Relaxed structures from a DFT study of these cases:
- bulk polar (Pca21) Hf0.5Zr0.5O2; ordered alloy, stress-free
- bulk fcc Pt; stress-free
- a shorted capacitor of polar (Pca21) Hf0.5Zr0.5O2 (001) between Pt(110) electrodes; 8 cation planes thick, ordered alloy, fcc Pt strained to fit the film, abrupt single-domain model

They can include metastable forms, forms that only their symmetry keeps from distorting, and reference structures, such as a clean host or a free molecule. Many lattices were held, and may come from another functional. Learned potentials proposed many of the starting structures, and made any amorphous part.

A periodic stack of film and electrode (24 Hf, 95 O, 56 Pt and 24 Zr atoms), relaxed in r2SCAN+rVV10 with its third lattice vector free:
199
Lattice="5.2453 0 0 0.0046 15.1053 0 -1.7837 7.0792 31.7346" pbc="T T T"
Hf 5.083 4.795 0.047
Zr 2.455 7.664 0.007
O 3.362 0.877 0.537
O 3.321 5.873 0.573
O 0.686 6.576 0.596
O 3.352 10.869 0.587
O 0.723 11.561 0.605
O 0.742 1.563 0.654
O 4.026 13.56 1.008
O 1.358 8.966 1.249
O 1.377 14.002 1.181
O 4.007 3.484 1.261
O 1.37 3.918 1.263
O 4.008 8.532 1.258
Hf 0.158 12.625 2.421
Zr 2.79 15.006 2.419
Hf 0.196 2.551 2.527
Zr 2.808 4.92 2.507
Hf 0.184 7.568 2.498
Zr 2.812 9.951 2.513
O 4.579 0.825 3.1
O 1.956 1.585 3.145
O 4.596 5.849 3.141
O 1.964 6.646 3.118
O 4.575 10.922 3.143
O 1.928 11.681 3.077
O 3.856 13.593 3.628
O 3.893 8.545 3.744
O 1.243 8.972 3.741
O 1.214 13.998 3.688
O 3.892 3.509 3.756
O 1.254 3.94 3.76
Zr 2.464 2.557 5.042
Hf -0.162 4.876 5.035
Zr 2.464 7.591 5.033
Hf -0.16 9.919 5.012
Zr 2.455 12.629 4.972
Hf -0.159 14.956 4.971
O 0.668 1.576 5.643
O 3.304 5.837 5.631
O 0.674 6.616 5.649
O 3.299 10.88 5.604
O 0.689 11.647 5.64
O 3.316 15.912 5.616
O 4.029 13.574 6.203
O 1.383 14.008 6.225
O 4.018 3.505 6.282
O 1.371 3.934 6.28
O 4.022 8.548 6.263
O 1.375 8.97 6.259
Hf 0.182 2.56 7.548
Hf 0.178 7.592 7.535
Zr 2.8 9.937 7.534
Hf 0.183 12.637 7.502
Zr 2.806 14.972 7.516
Zr 2.806 4.893 7.563
O 1.966 6.648 8.132
O 1.955 11.682 8.133
O 1.97 16.715 8.133
O 4.595 5.855 8.168
O 4.59 10.905 8.15
O 4.592 15.93 8.159
O 3.889 13.581 8.75
O 3.895 3.501 8.802
O 1.247 3.938 8.804
O 3.886 8.548 8.777
O 1.244 8.974 8.772
O 1.242 14.012 8.763
Hf -0.159 9.915 10.034
Zr 2.463 12.63 10.036
Hf -0.162 14.962 10.04
Zr 2.453 2.553 10.082
Hf -0.171 4.873 10.073
Zr 2.463 7.568 10.059
O 3.278 5.803 10.628
O 0.649 6.637 10.64
O 3.298 10.869 10.631
O 3.288 15.887 10.632
O 0.677 11.655 10.67
O 0.659 16.706 10.659
O 4 3.491 11.334
O 1.357 3.944 11.335
O 4.023 8.539 11.296
O 1.369 8.977 11.285
O 4.019 13.568 11.288
O 1.377 14.009 11.296
Hf 0.195 7.571 12.545
Zr 2.806 9.933 12.533
Hf 0.192 12.627 12.537
Zr 2.812 4.893 12.612
Zr 2.814 14.981 12.566
Hf 0.191 17.671 12.59
O 2.037 6.729 13.022
O -0.596 5.792 13.084
O -0.628 10.866 13.137
O 1.993 11.702 13.132
O -0.592 15.857 13.086
O 2.01 16.76 13.095
O 3.914 8.533 13.816
O 1.279 9.006 13.81
O 3.918 13.537 13.827
O 1.27 14.005 13.832
O 3.92 3.473 13.866
O 1.261 3.955 13.868
Zr 2.455 7.586 15.015
Hf -0.181 9.904 15.016
Hf -0.171 14.955 15.017
Hf -0.202 4.896 15.096
Zr 2.458 12.608 15.056
Zr 2.431 17.656 15.106
O 3.137 5.716 15.335
O 0.565 6.787 15.323
O 3.212 15.777 15.383
O 0.538 16.789 15.442
O 0.584 11.718 15.531
O 3.248 10.806 15.557
O 1.314 4.021 16.393
O 3.942 8.538 16.386
O 1.29 9.052 16.386
O 3.932 13.545 16.395
O 1.301 14.043 16.403
O 3.962 18.53 16.388
Hf 0.184 7.456 17.324
O -0.512 5.62 17.359
Hf 0.16 12.549 17.41
Zr 2.8 15.12 17.405
Zr 2.857 4.928 17.494
O 2.129 16.964 17.469
Hf 0.232 17.616 17.477
Zr 2.812 9.932 17.562
O 2.104 6.815 17.671
O 2.041 11.779 17.726
O -0.515 15.76 17.787
O -0.608 10.758 17.98
Pt 2.062 8.04 19.464
Pt -0.373 14.528 19.545
Pt -0.582 7.842 19.817
Pt 1.908 12.123 19.783
Pt -0.692 18.822 19.754
Pt 1.924 18.881 19.769
Pt -0.726 11.793 19.929
Pt 2.2 14.899 19.983
Pt 3.284 5.827 20.94
Pt 0.668 5.799 20.993
Pt 0.716 9.751 21.12
Pt 0.637 16.844 21.051
Pt 3.304 9.725 21.167
Pt 3.276 16.969 21.202
Pt 0.651 13.344 21.748
Pt 3.315 13.307 21.774
Pt 1.968 7.682 22.523
Pt -0.651 7.639 22.622
Pt -0.58 18.935 22.596
Pt 2.033 19.063 22.6
Pt -0.63 11.268 23.002
Pt 1.988 11.296 23.016
Pt -0.631 15.344 23.015
Pt 1.987 15.319 23.003
Pt 0.686 5.782 24.108
Pt 3.302 5.794 24.118
Pt 0.688 9.332 24.345
Pt 3.302 9.33 24.348
Pt 0.681 17.308 24.337
Pt 3.303 17.306 24.332
Pt 0.691 13.293 24.521
Pt 3.315 13.319 24.534
Pt -0.629 7.489 25.81
Pt -0.634 19.178 25.817
Pt 1.99 19.156 25.803
Pt 1.987 7.521 25.861
Pt -0.634 11.205 25.934
Pt 1.993 11.196 25.946
Pt -0.615 15.415 25.922
Pt 2.002 15.463 25.917
Pt 0.694 13.324 27.269
Pt 3.316 13.341 27.271
Pt 0.669 20.88 27.449
Pt 3.303 20.893 27.446
Pt 0.678 17.464 27.517
Pt 3.301 17.452 27.505
Pt 0.694 9.208 27.562
Pt 3.311 9.206 27.555
Pt -0.609 11.338 28.563
Pt 2.015 11.375 28.605
Pt -0.626 15.318 28.584
Pt 1.997 15.335 28.552
Pt -0.737 19.152 29.127
Pt 2.055 7.314 29.209
Pt -0.548 7.511 29.195
Pt 1.906 19.321 29.216
O -0.682 20.859 30.429
O 2.042 10.759 30.516
O -0.581 11.024 30.54
O 2.034 15.667 30.527
O -0.606 15.905 30.507
Zr 0.691 9.751 31.66
Hf 3.3 16.862 31.698
Zr 0.623 19.633 31.695
Hf 3.354 22.1 31.693
